Relaxed structures: Fm-3m Au(111) on P63/m Nb3Te4(10-10)

16 cells of Au(111) on 3 of Nb3Te4(10-10), with [1-43] along [0001]; the film is strained by +4.6% and −4.0% in the plane and −0.4% along its normal. The learned potential PET-MAD placed the film on the substrate, for up to three pairs of terminations. DFT then relaxed up to 6 Å on each side of the interface, with the rest of the substrate held and the rest of the film rigid, and the same atoms of each slab alone.

The interface (Au80Nb36Te48), relaxed in r2SCAN+rVV10:
164
Lattice="-10.9446 0 0 -3.6482 -10.7519 0 0 0 43.2" pbc="T T F"
Te -11.854 -8.761 7.269
Te -8.206 -8.761 7.269
Te -4.557 -8.761 7.269
Te -10.031 -5.461 7.585
Te -6.383 -5.461 7.585
Te -2.735 -5.461 7.585
Te -10.032 -1.452 7.773
Te -6.384 -1.452 7.773
Te -2.735 -1.452 7.773
Nb -11.856 -3.443 8.505
Nb -8.208 -3.443 8.505
Nb -4.559 -3.443 8.505
Nb -13.68 -9.395 9.237
Nb -10.032 -9.395 9.237
Nb -6.384 -9.395 9.237
Nb -11.857 -6.931 9.35
Nb -8.209 -6.931 9.35
Nb -4.561 -6.931 9.35
Nb -10.034 -2.319 10.466
Nb -6.386 -2.319 10.466
Nb -2.738 -2.319 10.466
Te -8.207 -0.108 10.905
Te -4.559 -0.108 10.905
Te -0.911 -0.108 10.905
Te -11.859 -4.38 11.063
Te -8.211 -4.38 11.063
Te -4.563 -4.38 11.063
Te -10.032 -7.598 11.351
Te -6.383 -7.598 11.351
Te -2.735 -7.598 11.351
Nb -13.681 -10.085 13.05
Nb -10.033 -10.085 13.05
Nb -6.384 -10.085 13.05
Te -10.033 -2.099 13.391
Te -6.384 -2.099 13.391
Te -2.736 -2.099 13.391
Te -11.857 -8.653 14.594
Te -8.208 -8.653 14.594
Te -4.56 -8.653 14.594
Nb -8.208 -0.667 14.935
Nb -4.56 -0.667 14.935
Nb -0.912 -0.667 14.935
Te -11.857 -3.217 16.53
Te -8.208 -3.217 16.53
Te -4.56 -3.217 16.53
Te -10.033 -6.494 17.131
Te -6.384 -6.494 17.131
Te -2.736 -6.494 17.131
Te -10.033 0 17.096
Te -6.384 0 17.096
Te -2.736 0 17.096
Nb -11.857 -8.547 17.599
Nb -8.208 -8.547 17.599
Nb -4.56 -8.547 17.599
Nb -10.033 -3.838 18.542
Nb -6.384 -3.838 18.542
Nb -2.736 -3.838 18.542
Nb -8.208 -1.538 18.755
Nb -4.56 -1.538 18.755
Nb -0.912 -1.538 18.755
Nb -10.032 -7.579 19.717
Nb -6.381 -7.58 19.712
Nb -2.735 -7.574 19.712
Te -11.855 -9.625 20.174
Te -8.209 -9.625 20.179
Te -4.558 -9.63 20.17
Te -11.841 -5.374 20.202
Te -8.212 -5.378 20.202
Te -4.57 -5.38 20.178
Te -10.025 -2.145 20.763
Te -6.389 -2.141 20.761
Te -2.742 -2.14 20.757
Nb -6.38 -4.696 22.331
Nb -2.766 -4.713 22.296
Nb -9.989 -4.689 22.383
Te -6.35 -7.497 22.729
Te -2.739 -7.525 22.714
Te -10.041 -7.482 22.776
Te -11.897 -3.197 23.77
Te -4.557 -3.195 23.794
Te -8.185 -3.196 23.883
Nb -11.932 -5.971 24.17
Nb -8.147 -5.999 24.175
Nb -4.503 -5.983 24.177
Au -6.668 -9.392 26.329
Au -3.795 -8.595 26.264
Au -11.588 -7.942 26.306
Au -5.969 -6.69 26.335
Au -12.59 -10.499 26.395
Au -9.576 -10.005 26.357
Au -8.718 -7.428 26.431
Au -2.707 -6.014 26.369
Au -10.479 -5.283 26.418
Au -4.782 -4.027 26.428
Au -1.678 -3.318 26.431
Au -3.853 -1.289 26.399
Au -0.938 -0.524 26.39
Au -7.707 -4.488 26.51
Au -9.773 -2.425 26.501
Au -6.847 -1.796 26.482
Au -3.429 -2.905 28.748
Au -14.205 -10.236 28.772
Au -11.207 -9.57 28.775
Au -8.247 -8.925 28.809
Au -5.304 -8.243 28.752
Au -13.274 -7.599 28.758
Au -10.317 -6.91 28.819
Au -7.36 -6.223 28.816
Au -4.37 -5.596 28.764
Au -12.34 -4.922 28.768
Au -9.394 -4.188 28.828
Au -6.382 -3.523 28.81
Au -11.467 -2.185 28.803
Au -8.479 -1.482 28.828
Au -5.483 -0.848 28.79
Au -2.559 -0.185 28.785
Au -7.854 -10.555 31.13
Au -4.89 -9.883 31.13
Au -12.87 -9.211 31.13
Au -9.906 -8.539 31.13
Au -6.942 -7.867 31.13
Au -3.978 -7.195 31.13
Au -11.958 -6.523 31.13
Au -8.994 -5.851 31.13
Au -6.03 -5.179 31.13
Au -3.066 -4.507 31.13
Au -11.046 -3.835 31.13
Au -8.082 -3.163 31.13
Au -5.118 -2.491 31.13
Au -2.154 -1.819 31.13
Au -10.134 -1.147 31.13
Au -7.17 -0.475 31.13
Au -9.517 -10.127 33.488
Au -6.552 -9.455 33.488
Au -3.588 -8.783 33.488
Au -11.569 -8.111 33.488
Au -8.605 -7.439 33.488
Au -5.64 -6.767 33.488
Au -2.676 -6.095 33.488
Au -10.657 -5.423 33.488
Au -7.693 -4.751 33.488
Au -4.728 -4.079 33.488
Au -1.764 -3.407 33.488
Au -9.745 -2.735 33.488
Au -6.781 -2.063 33.488
Au -3.816 -1.391 33.488
Au -0.852 -0.719 33.488
Au -8.833 -0.047 33.488
Au -14.142 -10.371 35.904
Au -11.178 -9.699 35.904
Au -8.214 -9.027 35.904
Au -5.25 -8.355 35.904
Au -13.23 -7.683 35.904
Au -10.266 -7.011 35.904
Au -7.302 -6.339 35.904
Au -4.337 -5.667 35.904
Au -12.318 -4.995 35.904
Au -9.354 -4.323 35.904
Au -6.389 -3.651 35.904
Au -3.425 -2.979 35.904
Au -11.406 -2.307 35.904
Au -8.442 -1.635 35.904
Au -5.478 -0.963 35.904
Au -2.513 -0.291 35.904

The strained slab of Fm-3m Au(111) alone (Au80), relaxed in r2SCAN+rVV10:
80
Lattice="-10.9446 0 0 -3.6482 -10.7519 0 0 0 23.04" pbc="T T F"
Au -12.53 -10.59 6.816
Au -9.565 -9.916 6.815
Au -6.604 -9.245 6.815
Au -3.639 -8.575 6.815
Au -11.618 -7.902 6.815
Au -8.654 -7.227 6.816
Au -5.69 -6.558 6.815
Au -2.727 -5.887 6.814
Au -10.707 -5.213 6.816
Au -7.741 -4.54 6.816
Au -4.777 -3.87 6.814
Au -1.816 -3.199 6.815
Au -9.795 -2.525 6.817
Au -6.828 -1.852 6.816
Au -3.867 -1.182 6.814
Au -0.904 -0.511 6.816
Au -14.167 -10.228 9.187
Au -11.202 -9.555 9.188
Au -8.238 -8.881 9.188
Au -5.274 -8.21 9.187
Au -13.255 -7.54 9.187
Au -10.291 -6.866 9.188
Au -7.325 -6.193 9.188
Au -4.361 -5.523 9.187
Au -12.344 -4.851 9.188
Au -9.378 -4.179 9.188
Au -6.412 -3.505 9.188
Au -3.45 -2.834 9.188
Au -11.432 -2.164 9.188
Au -8.466 -1.491 9.188
Au -5.501 -0.817 9.188
Au -2.539 -0.146 9.188
Au -7.837 -10.522 11.522
Au -4.873 -9.85 11.522
Au -12.853 -9.178 11.522
Au -9.889 -8.506 11.522
Au -6.925 -7.834 11.522
Au -3.961 -7.162 11.522
Au -11.941 -6.49 11.522
Au -8.977 -5.818 11.522
Au -6.013 -5.146 11.522
Au -3.049 -4.474 11.522
Au -11.029 -3.802 11.522
Au -8.065 -3.13 11.522
Au -5.101 -2.458 11.522
Au -2.137 -1.786 11.522
Au -10.117 -1.114 11.522
Au -7.153 -0.442 11.522
Au -9.499 -10.094 13.88
Au -6.535 -9.421 13.88
Au -3.571 -8.749 13.88
Au -11.551 -8.078 13.88
Au -8.587 -7.405 13.88
Au -5.623 -6.733 13.88
Au -2.659 -6.061 13.88
Au -10.639 -5.389 13.88
Au -7.675 -4.718 13.88
Au -4.711 -4.045 13.88
Au -1.747 -3.374 13.88
Au -9.727 -2.702 13.88
Au -6.763 -2.03 13.88
Au -3.799 -1.358 13.88
Au -0.835 -0.686 13.88
Au -8.815 -0.014 13.88
Au -14.125 -10.338 16.296
Au -11.161 -9.666 16.296
Au -8.196 -8.994 16.296
Au -5.232 -8.322 16.296
Au -13.213 -7.65 16.296
Au -10.248 -6.978 16.296
Au -7.284 -6.306 16.296
Au -4.32 -5.634 16.296
Au -12.3 -4.962 16.296
Au -9.336 -4.29 16.296
Au -6.372 -3.618 16.296
Au -3.408 -2.946 16.296
Au -11.388 -2.274 16.296
Au -8.424 -1.602 16.296
Au -5.46 -0.93 16.296
Au -2.496 -0.258 16.296

The interface (Au80Nb36Te48), relaxed in r2SCAN+rVV10:
164
Lattice="-10.9446 0 0 -3.6482 -10.7519 0 0 0 43.2" pbc="T T F"
Te -10.031 -7.513 7.296
Te -6.383 -7.513 7.296
Te -2.734 -7.513 7.296
Nb -10.032 -4.837 7.292
Nb -6.384 -4.837 7.292
Nb -2.736 -4.837 7.292
Te -11.858 -3.182 8.557
Te -8.21 -3.182 8.557
Te -4.562 -3.182 8.557
Nb -11.854 -6.046 8.93
Nb -8.206 -6.046 8.93
Nb -4.558 -6.046 8.93
Te -11.858 -8.616 10.559
Te -8.21 -8.616 10.559
Te -4.562 -8.616 10.559
Te -10.031 -5.38 11.121
Te -6.383 -5.38 11.121
Te -2.735 -5.38 11.121
Te -10.032 -1.142 11.136
Te -6.384 -1.142 11.136
Te -2.736 -1.142 11.136
Nb -11.858 -3.181 11.62
Nb -8.21 -3.181 11.62
Nb -4.562 -3.181 11.62
Nb -13.681 -9.214 12.567
Nb -10.033 -9.214 12.567
Nb -6.384 -9.214 12.567
Nb -11.857 -6.914 12.78
Nb -8.208 -6.914 12.78
Nb -4.56 -6.914 12.78
Nb -10.033 -2.205 13.722
Nb -6.384 -2.205 13.722
Nb -2.736 -2.205 13.722
Te -11.857 -4.258 14.191
Te -8.208 -4.258 14.191
Te -4.56 -4.258 14.191
Te -8.208 0 14.225
Te -4.56 0 14.225
Te -0.912 0 14.225
Te -10.033 -7.535 14.792
Te -6.384 -7.535 14.792
Te -2.736 -7.535 14.792
Nb -13.681 -10.085 16.387
Nb -10.033 -10.085 16.387
Nb -6.384 -10.085 16.387
Te -10.033 -2.099 16.728
Te -6.384 -2.099 16.728
Te -2.736 -2.099 16.728
Te -11.857 -8.653 17.93
Te -8.208 -8.653 17.93
Te -4.56 -8.653 17.93
Nb -8.208 -0.667 18.272
Nb -4.56 -0.667 18.272
Nb -0.912 -0.667 18.272
Te -11.862 -3.214 19.893
Te -8.203 -3.221 19.861
Te -4.554 -3.197 19.909
Te -13.69 -10.698 20.408
Te -10.023 -10.701 20.42
Te -6.384 -10.698 20.417
Te -10.023 -6.455 20.424
Te -6.382 -6.439 20.439
Te -2.738 -6.433 20.44
Nb -11.86 -8.493 20.9
Nb -8.195 -8.501 20.914
Nb -4.555 -8.485 20.907
Nb -10.012 -3.899 21.873
Nb -6.403 -3.89 21.889
Nb -2.741 -3.882 21.918
Nb -8.223 -1.467 22.008
Nb -0.929 -1.463 22.046
Nb -4.533 -1.457 22.072
Nb -10.017 -7.513 22.991
Nb -6.374 -7.499 23.007
Nb -2.75 -7.487 23.003
Te -11.859 -9.537 23.515
Te -4.556 -9.548 23.519
Te -8.187 -9.549 23.557
Te -11.827 -5.38 23.619
Te -8.207 -5.355 23.623
Te -4.574 -5.347 23.7
Te -10.036 -2.099 23.949
Te -6.424 -2.091 23.955
Te -2.714 -2.116 24.034
Au -9.354 -7.668 26.149
Au -6.291 -7.112 26.133
Au -12.166 -8.4 26.227
Au -3.187 -6.459 26.169
Au -4.202 -9.039 26.321
Au -11.284 -5.658 26.319
Au -8.237 -5.045 26.34
Au -7.26 -9.68 26.383
Au -5.204 -4.45 26.375
Au -10.143 -10.367 26.493
Au -2.358 -3.666 26.487
Au -10.341 -2.988 26.517
Au -7.325 -2.351 26.534
Au -1.497 -0.905 26.533
Au -9.443 -0.293 26.488
Au -4.43 -1.634 26.551
Au -5.846 -8.644 28.701
Au -2.871 -7.977 28.682
Au -10.851 -7.312 28.694
Au -7.872 -6.675 28.684
Au -4.914 -6.035 28.712
Au -1.965 -5.332 28.737
Au -9.908 -4.67 28.728
Au -6.943 -4.033 28.739
Au -3.792 -10.656 28.791
Au -11.79 -9.965 28.784
Au -8.815 -9.279 28.769
Au -4.034 -3.34 28.795
Au -1.037 -2.629 28.812
Au -8.995 -1.952 28.805
Au -6.075 -1.251 28.83
Au -3.126 -0.568 28.819
Au -5.438 -10.315 31.098
Au -13.419 -9.643 31.098
Au -10.454 -8.971 31.098
Au -7.49 -8.299 31.098
Au -4.526 -7.627 31.098
Au -12.507 -6.955 31.098
Au -9.542 -6.283 31.098
Au -6.578 -5.611 31.098
Au -3.614 -4.939 31.098
Au -11.595 -4.267 31.098
Au -8.63 -3.595 31.098
Au -5.666 -2.923 31.098
Au -2.702 -2.251 31.098
Au -10.682 -1.579 31.098
Au -7.718 -0.907 31.098
Au -4.754 -0.235 31.098
Au -10.065 -10.559 33.456
Au -7.101 -9.887 33.456
Au -4.136 -9.215 33.456
Au -12.117 -8.543 33.456
Au -9.153 -7.871 33.456
Au -6.189 -7.199 33.456
Au -3.224 -6.527 33.456
Au -11.205 -5.855 33.456
Au -8.241 -5.183 33.456
Au -5.277 -4.511 33.456
Au -2.312 -3.839 33.456
Au -10.293 -3.167 33.456
Au -7.329 -2.495 33.456
Au -4.364 -1.823 33.456
Au -1.4 -1.151 33.456
Au -9.381 -0.479 33.456
Au -11.726 -10.131 35.872
Au -8.762 -9.459 35.872
Au -5.798 -8.787 35.872
Au -2.833 -8.115 35.872
Au -10.814 -7.443 35.872
Au -7.85 -6.771 35.872
Au -4.886 -6.099 35.872
Au -1.921 -5.427 35.872
Au -9.902 -4.755 35.872
Au -6.938 -4.083 35.872
Au -3.973 -3.411 35.872
Au -1.009 -2.739 35.872
Au -8.99 -2.067 35.872
Au -6.026 -1.395 35.872
Au -3.061 -0.723 35.872
Au -0.097 -0.051 35.872
